Relaxed structures: Cu2ZnGeS4

The amount of Ni in Cu2ZnGeS4 was varied, by putting it in place of one Cu atom (site 2 of 2) in cells of 32 and 16 atoms. In each cell the atoms and the lattice relaxed.

Ni substituting for Cu (site 2 of 2) in Cu2ZnGeS4 (I-4), 12.5% Ni, spin-polarized, relaxed in HSE06:
{"group": "I-4", "cell": {"a": 7.603, "c": 20.958}, "sites": [["Cu", "2a", 0, 0, 0], ["Cu", "2c", 0, 0.5, 0.25], ["Cu", "2d", 0, 0.5, 0.75], ["Cu", "8g", 0.2479, 0.75, 0.3754], ["Ge", "4e", 0, 0, 0.2496], ["Ge", "4f", 0, 0.5, 0.5007], ["Ni", "2b", 0, 0, 0.5], ["S", "8g", 0.0021, 0.743, 0.4408], ["S", "8g", 0.0022, 0.2426, 0.1885], ["S", "8g", 0.0025, 0.2413, 0.689], ["S", "8g", 0.0025, 0.7422, 0.9385], ["Zn", "8g", 0.2488, 0.2496, 0.3754]]}

Ni substituting for Cu (site 2 of 2) in Cu2ZnGeS4 (I-4), 12.5% Ni, spin-polarized, relaxed in PBEsol:
{"group": "I-4", "cell": {"a": 7.439, "c": 20.929}, "sites": [["Cu", "2a", 0, 0, 0], ["Cu", "2c", 0, 0.5, 0.25], ["Cu", "2d", 0, 0.5, 0.75], ["Cu", "8g", 0.2472, 0.7509, 0.3756], ["Ge", "4e", 0, 0, 0.2492], ["Ge", "4f", 0, 0.5, 0.0004], ["Ni", "2b", 0, 0, 0.5], ["S", "8g", 0.0048, 0.2505, 0.1874], ["S", "8g", 0.005, 0.7491, 0.938], ["S", "8g", 0.005, 0.2488, 0.6884], ["S", "8g", 0.0052, 0.7566, 0.4399], ["Zn", "8g", 0.2482, 0.2487, 0.3757]]}

Ni substituting for Cu (site 2 of 2) in Cu2ZnGeS4 (I-4), 12.5% Ni, spin-polarized, relaxed in r2SCAN:
{"group": "I-4", "cell": {"a": 7.534, "c": 20.853}, "sites": [["Cu", "2a", 0, 0, 0], ["Cu", "2c", 0, 0.5, 0.25], ["Cu", "2d", 0, 0.5, 0.75], ["Cu", "8g", 0.2468, 0.75, 0.3757], ["Ge", "4e", 0, 0, 0.2493], ["Ge", "4f", 0, 0.5, 0.5005], ["Ni", "2b", 0, 0, 0.5], ["S", "8g", 0.0035, 0.2471, 0.1878], ["S", "8g", 0.0035, 0.7489, 0.4407], ["S", "8g", 0.004, 0.245, 0.6886], ["S", "8g", 0.0041, 0.7461, 0.938], ["Zn", "8g", 0.2485, 0.249, 0.3756]]}

Ni substituting for Cu (site 2 of 2) in Cu2ZnGeS4 (I-4), 25% Ni, spin-polarized, relaxed in HSE06:
16
Lattice="-2.6945 2.6948 -5.2044 2.6945 -2.6948 -5.2044 -5.3889 -5.3895 0" pbc="T T T"
S -1.297 -1.372 -9.088
S -4.097 -4.011 -9.048
Ge -5.389 -2.695 -7.788
Cu -2.694 0 -7.794
S -1.324 -3.997 -6.574
S 1.324 -1.393 -6.574
S -6.705 -3.983 -6.516
S -4.073 -1.406 -6.516
Cu -2.703 -8.061 -5.205
Zn -5.375 -5.392 -5.204
Zn -0.013 -5.387 -5.204
Cu -2.686 -2.718 -5.205
S -1.398 -1.323 -3.884
S -3.986 -4.073 -3.844
Ni -5.389 -2.695 -2.615
Ge -2.694 0 -2.62

Ni substituting for Cu (site 2 of 2) in Cu2ZnGeS4 (I-4), 25% Ni, spin-polarized, relaxed in PBEsol:
16
Lattice="-2.6314 2.6336 -5.2018 2.6314 -2.6336 -5.2018 -5.2597 -5.2641 0" pbc="T T T"
S -3.94 -4.005 -9.051
S -1.289 -1.287 -9.103
Ge 0.001 -2.633 -7.792
S -3.871 -6.564 -6.549
S -1.388 -3.966 -6.549
S -6.597 -3.917 -6.509
S -3.924 -1.346 -6.509
Cu -2.627 -7.866 -5.2
Zn -5.241 -5.26 -5.202
Zn -0.017 -5.27 -5.202
Cu -2.631 -2.664 -5.2
S -1.341 -1.345 -3.901
S -3.949 -3.892 -3.849
Ge -2.629 -5.265 -2.607
Ni -5.26 -2.631 -2.609
Cu 0.001 -2.633 -2.6

Ni substituting for Cu (site 2 of 2) in Cu2ZnGeS4 (I-4), 25% Ni, spin-polarized, relaxed in r2SCAN:
16
Lattice="-2.6718 2.672 -5.1692 2.6718 -2.672 -5.1692 -5.3444 -5.3449 0" pbc="T T T"
S -4.04 -4.016 -8.986
S -1.301 -1.328 -9.04
Ge -5.344 -2.673 -7.738
Cu -2.672 0 -7.743
S -6.68 -3.963 -6.463
S -1.354 -3.99 -6.528
S -4.009 -1.382 -6.463
S 1.354 -1.354 -6.528
Cu -2.682 -7.982 -5.17
Zn -5.329 -5.345 -5.169
Zn -0.016 -5.345 -5.169
Cu -2.662 -2.707 -5.17
S -1.371 -1.344 -3.87
S -3.977 -4.002 -3.817
Ni -5.344 -2.673 -2.596
Ge -2.672 0 -2.597
